Relaxed structures from a DFT study of the reaction Si-Si + HF → Si-F + H-Si of one molecule with one Si-Si bond in silicon-rich hydrogenated amorphous silicon nitride (SiN:H) with 13% H (modelled as Si52N56H16)

They can include metastable forms, forms that only their symmetry keeps from distorting, and reference structures, such as a clean host or a free molecule. Many lattices were held, and may come from another functional. Learned potentials proposed many of the starting structures, and made any amorphous part.

A cell of the film after the reaction (1 F, 17 H, 56 N and 52 Si atoms), relaxed in r2SCAN+rVV10:
126
Lattice="10.9977 -0.0205 -0.093 -0.0211 11.4647 -0.0557 -0.0921 -0.0551 11.6884" pbc="T T T"
N 7.136 10.857 -0.062
N 1.181 1.062 0.332
Si 5.23 3.726 0.323
Si 2.258 4.439 0.264
N 2.897 8.366 0.26
Si 8.781 11.179 0.359
H 1.06 5.291 0.526
Si 5.764 11.417 0.83
N 8.855 1.381 0.939
Si 7.444 5.672 0.911
Si 4.479 8.544 0.948
Si 7.797 2.774 1.008
Si 8.648 8.313 1.01
H 4.513 2.669 1.068
N 8.664 4.306 1.093
Si 1.429 8.194 1.177
N 0.849 9.859 1.188
N 5.797 5.113 1.313
N 9.18 9.893 1.6
N 4.829 10.141 1.609
N 3.165 4.632 1.757
Si 1.08 1.508 1.999
N 7.978 6.987 2.012
N 0.775 3.26 2.142
Si 10.149 4.097 2.164
Si 4.491 5.716 2.253
N 4.282 7.464 2.325
Si 10.7 10.226 2.338
N 6.874 2.616 2.538
N 10.85 0.474 2.589
Si 9.4 1.314 2.589
N 1.556 7.669 2.81
Si 6.583 0.937 2.879
N 10.258 5.656 2.874
Si 2.208 3.857 3.007
Si 4.233 10.884 3.083
N 9.487 2.916 3.209
N 8.187 0.475 3.41
Si 8.667 6.237 3.431
Si 2.704 1.092 3.622
Si 3.115 8.056 3.551
H 10.889 9.509 3.608
Si 0.673 6.411 3.699
Si 7.904 3.275 3.803
N 7.547 4.946 3.934
N 4.621 5.433 3.936
N 1.791 5.151 3.989
N 3.495 9.638 4.022
N 5.486 0.306 4.093
N 3.064 2.749 4.104
H 6.679 8.244 4.523
Si 6.04 5.104 4.834
Si 3.171 5.65 4.854
N 8.961 7.157 4.891
Si 8.42 0.749 5.072
N 2.92 7.292 5.105
N 2.267 0.303 5.153
N 7.899 2.4 5.305
H 9.833 0.595 5.437
N 5.528 3.601 5.555
Si 10.519 6.557 5.582
Si 7.42 7.57 5.618
Si 3.059 10.304 5.574
Si 3.818 3.185 5.66
N 7.409 10.995 5.697
Si 5.819 0.059 5.807
H 9.49 9.615 5.772
H 10.191 5.158 5.994
H -0.046 10.667 6.01
N 6.472 6.214 6.103
H 0.676 2.155 6.175
N 3.238 4.718 6.228
Si 1.807 1.274 6.531
Si 6.733 2.832 6.482
N 4.528 10.593 6.453
Si 2.195 7.66 6.623
N 2.055 9.36 6.638
Si 8.408 10.043 6.647
N 3.248 2.148 6.943
N 6.067 1.364 6.951
N 0.541 7.181 6.967
N 7.606 8.564 7.002
Si 0.625 10.239 7.222
Si 3.911 5.307 7.688
Si 6.244 5.532 7.703
N 7.087 3.974 7.75
N 3.228 6.913 7.807
N 1.406 0.21 7.852
N 8.813 11.068 7.994
H 8.141 0.333 8.205
H 7.989 3.95 8.224
Si 4.555 10.484 8.229
N 10.615 9.346 8.285
Si -0.054 7.672 8.527
Si 6.876 8.334 8.51
Si 5.608 1.104 8.597
Si 3.666 2.43 8.636
H 9.693 6.901 8.664
N 5.203 8.893 8.661
N 3.491 4.115 8.898
N 6.803 6.662 8.964
Si 3.96 7.746 9.128
Si 2.469 11.385 9.127
Si 9.348 10.086 9.29
H 6.791 1.235 9.484
N 7.89 9.106 9.674
N 2.696 1.558 9.78
N 0.944 7.577 9.95
H 0.31 2.673 10.122
N 4.479 6.351 10.14
Si 2.269 8.664 10.333
N 1.737 10.332 10.278
Si 3.779 4.817 10.445
H 6.85 2.915 10.481
F 10.693 5.416 10.501
Si 6.12 6.616 10.648
H 8.955 7.277 10.708
N 9.901 10.801 10.784
Si 1.529 2.267 10.884
Si 7.104 9.136 11.245
Si 0.109 6.862 11.305
N 5.667 8.2 11.444
N 6.568 2.877 11.454
N 9.546 7.418 11.533
Si 0.605 10.856 11.474
H 4.8 0.604 11.621

A cell of the film after the reaction (1 F, 17 H, 56 N and 52 Si atoms), relaxed in r2SCAN+rVV10:
126
Lattice="10.9977 -0.0205 -0.093 -0.0211 11.4647 -0.0557 -0.0921 -0.0551 11.6884" pbc="T T T"
N 9.812 7.217 -0.057
H 1.777 3.588 0.01
N 7.189 10.774 -0.014
N 1.002 1.162 0.196
Si 2.082 5.018 0.222
N 2.97 8.439 0.287
Si 5.136 3.768 0.362
Si 8.815 11.136 0.397
Si 5.823 11.408 0.833
N 8.816 1.37 0.935
Si 7.424 5.664 0.926
Si 7.756 2.777 1.011
Si 8.783 8.219 1.002
Si 4.554 8.581 0.974
N 8.642 4.303 1.087
H 4.383 2.763 1.152
N 0.956 10.005 1.246
N 5.757 5.15 1.322
Si 1.523 8.358 1.264
N 9.277 9.824 1.623
N 4.871 10.172 1.623
N 3.043 4.901 1.719
Si 1.061 1.599 1.882
N 7.981 6.981 2.016
N 0.738 3.326 2.134
Si 10.132 4.132 2.169
Si 4.469 5.803 2.256
N 4.334 7.537 2.366
Si 10.758 10.3 2.377
N 10.857 0.555 2.549
Si 9.392 1.353 2.585
N 6.862 2.627 2.554
Si 6.598 0.947 2.887
Si 2.174 3.953 2.945
N 10.257 5.692 2.888
N 1.591 7.755 2.874
Si 4.246 10.924 3.076
N 9.468 2.948 3.214
N 8.206 0.482 3.419
Si 8.663 6.252 3.448
Si 2.694 1.137 3.534
Si 3.163 8.096 3.593
Si 0.673 6.467 3.715
Si 7.89 3.292 3.813
H -0.011 9.663 3.763
N 7.535 4.963 3.937
N 4.603 5.437 3.92
N 3.043 2.803 4.023
N 1.764 5.188 4.013
N 3.523 9.682 4.025
N 5.488 0.337 4.097
H 6.677 8.248 4.52
Si 6.021 5.114 4.824
Si 3.164 5.664 4.852
N 8.955 7.162 4.914
N 2.261 0.335 5.08
Si 8.421 0.763 5.085
N 2.977 7.306 5.127
N 7.887 2.41 5.313
H 9.828 0.602 5.468
N 5.511 3.604 5.529
Si 3.792 3.203 5.612
Si 10.523 6.571 5.607
Si 7.406 7.571 5.622
Si 3.046 10.338 5.557
N 7.396 11.027 5.723
Si 5.802 0.085 5.812
H 9.446 9.604 5.758
H 10.911 10.565 5.892
H 10.203 5.165 5.992
N 6.449 6.219 6.1
H 0.63 2.135 6.164
N 3.235 4.73 6.222
Si 1.785 1.266 6.474
Si 6.706 2.843 6.476
N 4.509 10.616 6.455
Si 2.212 7.654 6.626
N 2.051 9.345 6.59
Si 8.384 10.044 6.65
N 3.208 2.169 6.894
N 6.03 1.387 6.961
N 0.567 7.153 7.006
N 7.584 8.568 7.003
Si 0.614 10.179 7.186
N 7.066 3.977 7.744
Si 3.902 5.309 7.689
Si 6.23 5.532 7.701
N 1.43 0.145 7.755
N 3.237 6.922 7.82
N 8.838 11.029 8.011
H 8.193 0.315 8.242
H 7.967 3.942 8.219
Si 4.561 10.48 8.225
N 10.646 9.286 8.304
Si 6.883 8.319 8.519
Si 5.544 1.127 8.599
Si 3.575 2.449 8.605
Si -0.003 7.614 8.599
H 9.768 6.797 8.748
N 5.217 8.901 8.677
N 3.455 4.133 8.903
N 6.813 6.647 8.96
Si 3.977 7.747 9.136
Si 2.46 11.345 9.062
Si 9.371 10.027 9.297
H 6.719 1.274 9.498
H -0.037 1.132 9.572
N 2.534 1.568 9.666
N 7.928 9.052 9.675
F 0.399 3.374 10.018
N 0.987 7.521 10.027
N 4.502 6.359 10.135
Si 0.961 1.897 10.33
N 1.734 10.332 10.27
Si 2.3 8.667 10.36
H 6.7 2.846 10.512
Si 3.724 4.854 10.452
Si 6.138 6.596 10.653
H 9.174 6.968 10.788
N 9.899 10.696 10.817
Si 7.201 9.063 11.263
N 6.481 2.907 11.5
N 5.742 8.173 11.488
Si 0.595 10.868 11.468
H 4.887 0.599 11.596
Si 0.406 6.846 11.563

A cell of the film after the reaction (1 F, 17 H, 56 N and 52 Si atoms), relaxed in r2SCAN+rVV10:
126
Lattice="11.4863 -0.1544 0.0192 -0.1547 11.3908 0.1011 0.0189 0.1016 11.1727" pbc="T T T"
N 4.765 5.577 0.228
Si 7.405 6.911 0.151
Si 5.031 3.827 0.437
Si 2.09 3.194 0.543
H 7.695 5.565 0.671
N 8.937 10.434 0.728
N 1.506 1.587 0.9
Si 0.887 10.014 0.938
N -0.015 6.659 1.036
H 4.245 10.345 0.974
Si 4.751 7.138 1.074
Si 9.422 8.874 1.229
N 6.389 7.596 1.405
N 7.893 1.474 1.474
N 11.085 8.978 1.643
Si 10.437 5.207 1.688
Si 7.998 11.206 1.964
N 4.764 3.435 2.1
N 2.021 3.888 2.086
Si 4.883 10.784 2.235
Si 0.365 7.742 2.325
N 6.553 10.292 2.269
N 1.771 10.649 2.311
H 7.526 3.807 2.411
H 8.237 5.398 2.532
Si 1.795 0.945 2.571
Si 4.833 1.74 2.73
N 8.657 8.42 2.701
Si 6.946 8.645 2.686
Si 3.493 4.454 2.831
N 9.169 5.7 2.803
N 2.001 8 2.779
Si 7.764 2.431 2.88
Si 0.509 4.171 2.889
Si 3.394 6.883 2.874
H 8.793 11.186 3.204
N 3.252 1.424 3.522
Si 2.311 9.579 3.539
N 4.06 9.863 3.563
N 6.311 1.881 3.66
Si 9.33 7.157 3.711
N 11.048 7.202 3.784
N 0.529 1.039 3.855
N 9.16 2.31 3.889
Si 10.93 2.298 4.036
N 1.147 4.97 4.32
N 6.414 8.399 4.305
N 4.017 7.251 4.442
Si 4.798 8.793 4.685
H 8.94 2.807 4.759
H 6.609 5.83 4.768
Si 2.64 4.089 4.906
Si 0.417 6.413 4.905
N 1.4 9.89 5.079
Si 3.158 1.845 5.245
Si 0.883 0.07 5.3
Si 6.343 2.093 5.339
N 8.683 7.294 5.324
Si 6.982 7.133 5.382
N 10.976 2.807 5.719
H 6.858 3.452 5.667
N 1.606 7.295 5.733
H 7.301 1.1 5.885
N 4.764 1.752 5.925
Si 3.257 6.716 5.876
N 10.703 5.832 6.08
N 3.166 5.029 6.217
N 2.124 0.865 6.266
N 10.964 -0.051 6.389
Si 1.092 8.753 6.44
N 4.638 9.157 6.383
Si 9.817 7.2 6.646
Si 11.243 4.302 6.654
H 8.624 9.916 6.719
H 5.087 10.019 6.694
N 10.854 8.6 6.782
Si 10.778 1.591 6.908
N 6.41 7.144 7.051
Si 4.734 7.666 7.303
Si 9.97 10.016 7.309
Si 1.897 5.074 7.409
Si 4.972 1.411 7.613
H 7.682 -0.032 7.661
H 10.372 4.158 7.822
H 8.413 4.327 7.803
H 5.01 11.361 7.948
Si 1.99 1.244 7.989
N 9.484 1.869 8.026
N 0.516 2.122 8.067
N 1.817 8.717 8.076
N 6.444 2.195 8.155
N 7.593 4.751 8.231
N 9.039 7.221 8.219
N 3.54 2 8.335
Si 7.461 6.485 8.303
Si 7.892 1.235 8.364
Si 2.285 7.037 8.565
N 2.144 4.199 8.858
N 4.94 4.517 8.911
N 4.041 7.203 8.873
Si 6.444 3.719 8.983
N 9.692 9.95 9.121
Si 10.768 2.226 9.248
Si 3.595 3.457 9.229
N 1.716 0.061 9.283
Si 2.097 9.798 9.428
Si 9.743 8.179 9.583
F 3.693 9.923 9.575
Si 5.018 6.087 9.737
N 6.629 6.776 9.777
N 1.252 6.415 9.87
N 8.089 0.957 10.045
N 10.984 3.743 10.005
Si 1.078 4.663 10.123
H 8.994 5.262 10.226
N 10.769 0.952 10.39
Si 9.29 11.219 10.365
N 6.506 3.331 10.745
Si 0.332 7.607 10.664
Si 0.866 0.588 10.813
N 1.436 9.01 10.839
N 3.648 3.185 10.917
Si 9.587 4.147 10.993
Si 7.909 2.341 11.122
N 8.846 7.963 11.074
H 4.194 8.135 11.222

A cell of the film with the gas or its products, at a minimum along the reaction's path (1 F, 17 H, 56 N and 52 Si atoms), relaxed in r2SCAN+rVV10:
126
Lattice="11.4863 -0.1544 0.0192 -0.1547 11.3908 0.1011 0.0189 0.1016 11.1727" pbc="T T T"
N 4.784 5.602 0.232
Si 7.4 6.92 0.17
Si 5.052 3.853 0.443
Si 2.137 3.226 0.567
H 7.703 5.578 0.688
N 8.949 10.475 0.771
Si 0.845 10.073 0.927
N 1.548 1.636 0.954
H 4.247 10.382 0.955
N -0.068 6.706 1.075
Si 4.741 7.157 1.081
Si 9.427 8.911 1.259
N 6.378 7.62 1.404
N 7.893 1.501 1.479
Si 10.424 5.216 1.724
N 11.081 9.039 1.709
Si 7.988 11.238 1.991
N 4.772 3.453 2.106
N 2.045 3.941 2.095
Si 4.88 10.807 2.226
N 6.547 10.312 2.262
N 1.789 10.658 2.295
H 7.521 3.835 2.418
Si 0.353 7.791 2.356
Si 1.819 0.947 2.598
H 8.23 5.399 2.581
Si 4.845 1.759 2.738
N 8.647 8.437 2.707
Si 6.938 8.667 2.683
N 9.162 5.718 2.832
N 2.003 8.01 2.758
Si 7.771 2.46 2.884
Si 0.523 4.162 2.891
Si 3.511 4.472 2.864
Si 3.395 6.89 2.882
H 8.758 11.22 3.246
N 3.27 1.433 3.54
Si 2.32 9.586 3.522
N 4.063 9.874 3.545
N 6.325 1.897 3.664
Si 9.325 7.185 3.725
N 11.044 7.226 3.801
N 0.546 1.014 3.875
N 9.177 2.338 3.874
Si 10.949 2.275 4.029
N 1.138 4.938 4.337
N 6.403 8.42 4.295
N 4.015 7.269 4.448
H 8.975 2.841 4.745
H 6.645 5.853 4.734
Si 4.794 8.813 4.679
Si 2.646 4.08 4.938
Si 0.38 6.376 4.898
N 1.421 9.868 5.073
Si 0.906 0.053 5.327
Si 3.189 1.832 5.27
Si 6.372 2.097 5.345
N 8.673 7.372 5.323
Si 6.978 7.158 5.368
N 11.001 2.776 5.702
H 6.856 3.467 5.673
N 1.6 7.23 5.711
H 7.358 1.126 5.878
N 4.805 1.712 5.933
Si 3.261 6.702 5.875
N 10.614 5.807 6.006
N 3.163 5.027 6.248
N 2.16 0.849 6.291
N 10.986 -0.078 6.438
Si 1.136 8.692 6.404
N 4.638 9.182 6.371
Si 11.22 4.3 6.62
Si 9.801 7.242 6.64
H 5.08 10.047 6.681
N 10.908 8.571 6.849
Si 10.802 1.582 6.912
N 6.372 7.136 7.02
Si 4.723 7.691 7.288
Si 1.87 5.13 7.431
Si 5.003 1.431 7.633
H 10.325 4.028 7.736
H 8.452 4.378 7.82
Si 10.789 10.047 7.819
H 7.571 11.354 7.759
Si 2.045 1.299 8.011
N 9.519 1.868 8.042
N 1.912 8.693 8.026
H 4.985 11.38 8.036
N 0.545 2.126 8.067
N 6.482 2.205 8.161
N 7.608 4.781 8.225
N 8.918 7.347 8.168
N 3.58 2.084 8.301
Si 7.422 6.511 8.278
Si 7.933 1.236 8.366
F 11.017 5.933 8.514
Si 2.362 7.079 8.64
N 2.14 4.226 8.866
N 4.968 4.557 8.909
N 4.104 7.261 8.889
Si 6.469 3.74 8.979
H 10.913 6.731 9.111
Si 1.26 9.915 9.107
Si 3.612 3.515 9.221
N 9.601 9.971 9.184
Si 10.806 2.252 9.252
N 1.909 0.172 9.385
Si 9.58 8.219 9.563
Si 5.049 6.114 9.745
N 6.649 6.8 9.783
N 8.113 0.984 10.058
N 11.036 3.742 10.061
N 1.485 6.461 10.08
Si 1.135 4.686 10.173
H 9.022 5.268 10.234
N 10.824 0.957 10.381
Si 9.305 11.267 10.422
N 6.527 3.361 10.745
Si 0.374 7.573 10.724
N 1.175 9.13 10.703
Si 0.945 0.67 10.856
N 3.677 3.214 10.91
Si 9.617 4.156 11.009
Si 7.924 2.37 11.128
N 8.832 7.997 11.106
H 4.158 8.162 11.244

A cell of the film with the gas or its products, at a minimum along the reaction's path (1 F, 17 H, 56 N and 52 Si atoms), relaxed in r2SCAN+rVV10:
126
Lattice="11.4863 -0.1544 0.0192 -0.1547 11.3908 0.1011 0.0189 0.1016 11.1727" pbc="T T T"
N 4.776 5.617 0.236
Si 7.394 6.946 0.179
Si 5.046 3.871 0.45
Si 2.14 3.228 0.589
H 7.677 5.605 0.715
N 8.96 10.495 0.778
Si 0.851 10.074 0.908
N 1.546 1.647 0.966
N -0.082 6.705 1.039
H 4.253 10.397 0.953
Si 4.736 7.175 1.084
Si 9.426 8.919 1.253
N 6.369 7.64 1.413
N 7.877 1.503 1.486
Si 10.427 5.24 1.741
N 11.085 9.037 1.686
Si 7.992 11.244 1.999
N 4.768 3.464 2.111
N 2.046 3.965 2.103
Si 4.882 10.815 2.229
Si 0.356 7.783 2.32
N 6.55 10.324 2.269
N 1.787 10.664 2.287
H 7.521 3.843 2.413
Si 1.818 0.946 2.604
H 8.225 5.418 2.593
Si 4.843 1.768 2.743
N 8.65 8.453 2.711
Si 6.941 8.68 2.691
N 9.158 5.73 2.848
N 2.002 8.012 2.75
Si 7.767 2.469 2.885
Si 0.524 4.182 2.902
Si 3.514 4.488 2.875
Si 3.398 6.902 2.884
H 8.759 11.235 3.255
N 3.267 1.443 3.544
Si 2.315 9.59 3.515
N 4.061 9.877 3.541
N 6.322 1.913 3.671
Si 9.332 7.204 3.733
N 11.053 7.231 3.78
N 0.545 1.021 3.873
N 9.179 2.352 3.867
Si 10.952 2.284 4.021
N 6.409 8.438 4.305
N 1.135 4.953 4.352
N 4.021 7.276 4.449
H 8.984 2.87 4.731
Si 4.795 8.822 4.681
H 6.661 5.876 4.752
Si 2.645 4.095 4.95
Si 0.39 6.407 4.897
N 1.424 9.886 5.069
Si 0.906 0.066 5.329
Si 3.187 1.847 5.274
Si 6.37 2.119 5.35
N 8.689 7.394 5.336
Si 6.994 7.184 5.382
N 11.01 2.79 5.689
H 6.848 3.493 5.673
N 1.612 7.256 5.708
H 7.363 1.156 5.883
N 4.804 1.73 5.937
Si 3.268 6.715 5.879
N 10.637 5.847 6.026
N 2.157 0.867 6.295
N 3.152 5.042 6.263
N 10.989 -0.059 6.442
Si 1.145 8.715 6.408
N 4.637 9.194 6.372
Si 11.22 4.324 6.606
Si 9.814 7.27 6.669
H 5.082 10.059 6.679
Si 10.802 1.601 6.902
N 10.922 8.596 6.858
N 6.383 7.161 7.032
Si 4.728 7.705 7.293
Si 1.857 5.157 7.445
Si 5.001 1.454 7.636
H 10.254 3.992 7.64
H 7.721 -0.021 7.656
H 8.373 4.387 7.712
Si 10.797 10.068 7.833
H 5.137 0.013 7.946
Si 2.04 1.323 8.011
N 9.516 1.883 8.039
N 1.929 8.722 8.022
N 0.54 2.16 8.066
N 6.483 2.229 8.162
N 7.617 4.809 8.248
N 8.929 7.388 8.184
N 3.575 2.109 8.3
Si 7.44 6.548 8.294
Si 7.929 1.249 8.367
F 10.852 5.831 8.645
Si 2.351 7.108 8.645
N 2.138 4.254 8.886
N 4.964 4.57 8.918
N 4.099 7.273 8.892
Si 6.469 3.763 8.986
H 10.74 4.869 9.147
Si 1.271 9.937 9.109
Si 10.793 2.272 9.236
Si 3.609 3.533 9.226
N 9.629 9.998 9.202
N 1.902 0.206 9.387
Si 9.662 8.197 9.592
Si 5.047 6.13 9.748
N 6.648 6.807 9.793
N 10.976 3.862 9.969
N 8.116 0.998 10.058
N 1.454 6.498 10.066
Si 1.177 4.743 10.21
H 8.957 5.257 10.305
N 10.822 1.024 10.407
Si 9.317 11.283 10.425
Si 0.286 7.611 10.643
N 1.195 9.144 10.69
N 6.519 3.371 10.751
Si 0.943 0.689 10.86
N 3.667 3.232 10.916
Si 7.901 2.363 11.136
Si 9.568 4.156 11.073
N 8.82 8.012 11.109
H 4.153 8.177 11.245

A cell of the film with the gas or its products, at a minimum along the reaction's path (1 F, 17 H, 56 N and 52 Si atoms), relaxed in r2SCAN+rVV10:
126
Lattice="11.4863 -0.1544 0.0192 -0.1547 11.3908 0.1011 0.0189 0.1016 11.1727" pbc="T T T"
Si 7.43 6.955 0.092
N 4.803 5.599 0.212
Si 5.069 3.856 0.443
Si 2.159 3.156 0.567
H 7.76 5.645 0.66
N 8.956 10.472 0.733
N 1.554 1.574 0.94
Si 0.818 9.992 0.929
H 4.25 10.393 0.947
Si 4.743 7.156 1.046
N 0.093 6.611 1.208
Si 9.437 8.9 1.196
N 6.379 7.659 1.31
N 7.904 1.494 1.488
Si 10.459 5.166 1.73
N 11.063 8.992 1.75
Si 8.008 11.227 1.972
N 4.779 3.456 2.108
N 2.04 3.885 2.092
N 6.558 10.316 2.244
Si 4.893 10.812 2.216
N 1.768 10.627 2.291
H 7.547 3.82 2.436
Si 0.371 7.778 2.425
H 8.256 5.402 2.507
Si 1.815 0.917 2.595
N 8.638 8.394 2.631
Si 6.937 8.659 2.625
Si 4.85 1.756 2.738
Si 3.5 4.459 2.85
N 9.184 5.695 2.802
N 2.021 8.013 2.79
Si 7.782 2.441 2.898
Si 0.523 4.114 2.901
Si 3.406 6.881 2.868
H 8.79 11.183 3.219
N 3.271 1.414 3.536
Si 2.333 9.589 3.531
N 4.074 9.877 3.534
N 6.324 1.895 3.672
Si 9.319 7.17 3.68
N 11.029 7.209 3.843
N 0.551 1.013 3.887
N 9.18 2.309 3.905
Si 10.949 2.272 4.067
N 6.404 8.39 4.235
N 1.128 4.932 4.332
N 4.03 7.252 4.435
H 6.628 5.813 4.646
Si 4.807 8.803 4.649
H 8.957 2.775 4.79
Si 2.637 4.068 4.926
Si 0.378 6.361 4.923
N 1.428 9.868 5.073
Si 0.905 0.048 5.328
Si 3.182 1.816 5.27
Si 6.349 2.144 5.349
Si 6.959 7.109 5.297
N 8.652 7.322 5.265
N 10.986 2.81 5.745
H 6.776 3.537 5.655
N 1.601 7.229 5.704
H 7.373 1.22 5.885
N 4.795 1.714 5.938
Si 3.254 6.7 5.854
N 10.65 5.842 6.104
N 3.16 5.022 6.228
N 2.162 0.831 6.297
N 4.657 9.171 6.341
N 10.978 -0.054 6.416
Si 1.1 8.686 6.388
Si 9.776 7.277 6.589
Si 11.219 4.323 6.687
N 10.858 8.624 6.74
H 5.094 10.037 6.656
Si 10.807 1.589 6.929
N 6.35 7.079 6.946
Si 4.73 7.677 7.248
Si 1.895 5.093 7.435
H 7.712 0.019 7.61
Si 5.018 1.393 7.629
H 8.43 4.335 7.769
Si 10.717 10.069 7.782
H 10.372 4.158 7.867
Si 2.05 1.232 8.028
N 1.847 8.643 8.028
H 5.052 11.341 7.992
N 9.525 1.902 8.055
N 0.556 2.083 8.087
N 8.875 7.334 8.084
N 6.471 2.207 8.158
N 7.599 4.753 8.181
Si 7.404 6.473 8.206
N 3.597 1.987 8.348
Si 7.933 1.258 8.359
Si 2.396 7.049 8.628
N 2.164 4.125 8.818
N 4.964 4.533 8.901
N 4.13 7.26 8.851
Si 6.471 3.731 8.978
N 9.389 10.136 9.035
Si 1.15 9.824 9.117
Si 3.639 3.451 9.222
H 10.848 8.34 9.152
Si 10.819 2.232 9.266
N 1.874 0.073 9.387
Si 9.403 8.395 9.367
Si 5.053 6.1 9.72
N 6.658 6.784 9.724
N 11.061 3.745 10.035
F 10.795 6.508 10.007
N 8.088 1.024 10.057
Si 1.203 4.587 10.149
N 1.72 6.332 10.118
H 8.911 5.14 10.195
N 10.818 0.935 10.388
Si 9.256 11.3 10.381
N 1.052 8.985 10.704
N 6.548 3.382 10.75
Si 0.564 7.298 10.843
Si 0.929 0.6 10.852
N 3.706 3.184 10.918
Si 9.637 4.147 10.992
N 8.866 8.044 10.983
Si 7.941 2.387 11.143
H 4.107 8.143 11.225

A cell of the film after the reaction (1 F, 17 H, 56 N and 52 Si atoms), relaxed in r2SCAN+rVV10:
126
Lattice="11.4863 -0.1544 0.0192 -0.1547 11.3908 0.1011 0.0189 0.1016 11.1727" pbc="T T T"
Si 7.412 6.876 0.13
N 4.782 5.565 0.202
Si 5.071 3.827 0.44
Si 2.169 3.17 0.569
H 7.768 5.573 0.705
N 8.988 10.481 0.731
Si 0.843 10.023 0.921
H 4.238 10.371 0.934
N 1.578 1.588 0.957
Si 4.724 7.122 1.039
N 0.014 6.652 1.089
Si 9.424 8.877 1.149
N 6.359 7.581 1.345
N 7.934 1.491 1.474
Si 10.461 5.178 1.707
N 11.068 8.991 1.681
Si 8.011 11.214 1.96
N 4.788 3.433 2.105
N 2.054 3.903 2.09
N 6.562 10.284 2.203
Si 4.895 10.785 2.198
N 1.771 10.627 2.299
H 7.547 3.809 2.439
Si 0.36 7.771 2.361
H 8.27 5.369 2.542
Si 1.829 0.916 2.604
N 8.649 8.382 2.612
Si 6.942 8.629 2.612
Si 4.861 1.732 2.729
N 9.198 5.683 2.811
N 2.01 7.994 2.758
Si 7.798 2.429 2.889
Si 0.533 4.133 2.891
Si 3.518 4.448 2.855
Si 3.399 6.867 2.86
H 8.766 11.175 3.224
N 3.288 1.404 3.536
Si 2.332 9.566 3.521
N 4.078 9.853 3.522
N 6.343 1.861 3.653
Si 9.332 7.171 3.675
N 11.047 7.201 3.8
N 0.565 1.012 3.894
N 9.192 2.302 3.899
Si 10.963 2.273 4.059
N 6.418 8.382 4.231
N 1.132 4.933 4.334
N 4.03 7.243 4.423
H 6.687 5.81 4.626
Si 4.819 8.785 4.643
H 8.972 2.786 4.776
Si 2.641 4.059 4.925
Si 0.382 6.373 4.913
N 1.443 9.856 5.074
Si 0.925 0.038 5.334
Si 3.204 1.811 5.266
Si 6.385 2.069 5.333
Si 6.989 7.107 5.295
N 8.683 7.346 5.27
N 11.001 2.804 5.736
H 6.879 3.438 5.652
N 1.613 7.227 5.699
Si 3.262 6.687 5.848
H 7.362 1.094 5.871
N 4.819 1.703 5.927
N 10.658 5.856 6.106
N 3.168 5.011 6.225
N 2.186 0.825 6.293
N 4.69 9.145 6.34
Si 1.139 8.68 6.404
N 11.02 -0.078 6.451
Si 9.785 7.294 6.629
Si 11.229 4.326 6.675
H 5.157 9.995 6.655
N 10.908 8.597 6.817
Si 10.835 1.579 6.924
N 6.352 7.021 6.936
Si 4.746 7.646 7.244
Si 1.904 5.088 7.432
H 7.784 -0.022 7.639
Si 5.039 1.381 7.618
H 8.337 4.244 7.588
H 10.371 4.155 7.843
Si 10.804 10.034 7.832
Si 2.071 1.252 8.014
N 9.555 1.901 8.047
N 1.924 8.654 8.026
H 5.053 11.328 7.985
N 0.585 2.112 8.072
N 8.831 7.389 8.082
N 6.505 2.172 8.152
N 7.645 4.699 8.176
Si 7.42 6.41 8.19
N 3.619 1.999 8.319
Si 7.975 1.24 8.362
Si 2.41 7.042 8.615
N 2.184 4.148 8.836
N 4.98 4.494 8.886
N 4.15 7.219 8.851
Si 6.49 3.7 8.972
H 7.226 9.131 9.149
Si 1.26 9.855 9.121
N 9.576 10.104 9.116
Si 10.848 2.273 9.248
Si 3.647 3.44 9.217
Si 8.62 8.65 9.318
N 1.913 0.12 9.385
Si 5.064 6.049 9.711
N 6.686 6.649 9.737
F 10.875 7.31 9.685
N 11.068 3.796 10.011
N 8.145 1.02 10.056
N 1.634 6.357 10.081
Si 1.207 4.621 10.156
H 9.027 5.278 10.198
N 10.868 0.994 10.394
Si 9.344 11.331 10.412
N 6.554 3.357 10.743
N 1.203 9.056 10.713
Si 0.559 7.438 10.771
Si 0.97 0.633 10.853
N 3.71 3.159 10.911
Si 9.642 4.185 10.97
N 8.753 8.054 10.98
Si 7.961 2.388 11.132
H 4.126 8.124 11.208
